Relaxed point defects in NiPtSi2 (P21/m)

Each is one defect in a periodic cell, named by the atoms that it adds and removes. Nearby atoms may have rearranged, and its site needn't be the most stable one. Unless it was free, the lattice is the bulk crystal's, which may come from another functional.

One interstitial Be atom (BeNi16Pt16Si32), relaxed in r2SCAN with the lattice free:
65
Lattice="-5.2158 -7.0395 -5.9117 5.2157 -7.0395 5.9117 -10.5143 0 -0.0158" pbc="T T T"
Pt -13.086 -6.144 -4.764
Pt -7.818 -6.147 -4.752
Ni -5.18 -6.175 -4.182
Ni -10.442 -6.134 -4.103
Si -8.87 -7.921 -3.505
Si -3.689 -7.921 -3.489
Si -8.862 -4.379 -3.459
Si -3.768 -4.388 -3.469
Si -12.073 -9.709 -2.526
Si -6.758 -9.656 -2.512
Si -6.758 -6.187 -2.512
Si -12.073 -6.134 -2.526
Ni -10.509 -7.921 -1.991
Ni -10.501 -11.457 -1.892
Ni -10.501 -4.385 -1.892
Ni -5.24 -7.921 -1.788
Ni -5.228 -11.267 -1.704
Ni -5.228 -4.576 -1.704
Pt -2.611 -11.457 -1.209
Pt -7.856 -11.423 -1.206
Pt -7.855 -7.921 -1.223
Pt -2.621 -7.921 -1.244
Pt -7.856 -4.42 -1.206
Pt -2.611 -4.386 -1.209
Si -9.617 -13.21 -0.559
Si -9.623 -9.687 -0.607
Si -9.623 -6.156 -0.607
Si -9.617 -2.633 -0.559
Si -4.409 -13.14 -0.479
Si -4.409 -2.703 -0.479
Si -4.372 -9.61 -0.403
Si -4.372 -6.232 -0.403
Si -0.738 -7.921 0.208
Si -0.814 -11.444 0.419
Si -0.814 -4.399 0.419
Si -0.829 -0.882 0.431
Si -6.097 -11.395 0.528
Si -6.115 -7.921 0.511
Si -6.097 -4.448 0.528
Si -6.11 -0.882 0.539
Pt -7.871 -2.659 1.147
Pt -7.887 -9.682 1.175
Pt -2.586 -9.657 1.192
Pt -7.887 -6.161 1.175
Pt -2.586 -6.186 1.192
Pt -2.602 -2.656 1.16
Ni 0.016 -9.618 1.624
Ni 0.016 -6.225 1.624
Ni 0.036 -2.628 1.729
Ni -5.226 -2.669 1.809
Ni -5.229 -9.672 1.868
Ni -5.229 -6.171 1.868
Be -1.337 -7.921 2.4
Si 1.447 -4.416 2.443
Si -3.757 -7.921 2.455
Si 1.506 -7.921 2.473
Si -3.647 -4.424 2.453
Si -6.87 -9.679 3.418
Si -6.87 -6.164 3.418
Si -1.287 -9.826 3.555
Si -1.287 -6.017 3.555
Ni -5.304 -7.921 4.064
Ni -0.026 -7.921 4.244
Pt -2.615 -7.921 4.67
Pt 2.59 -7.921 4.706
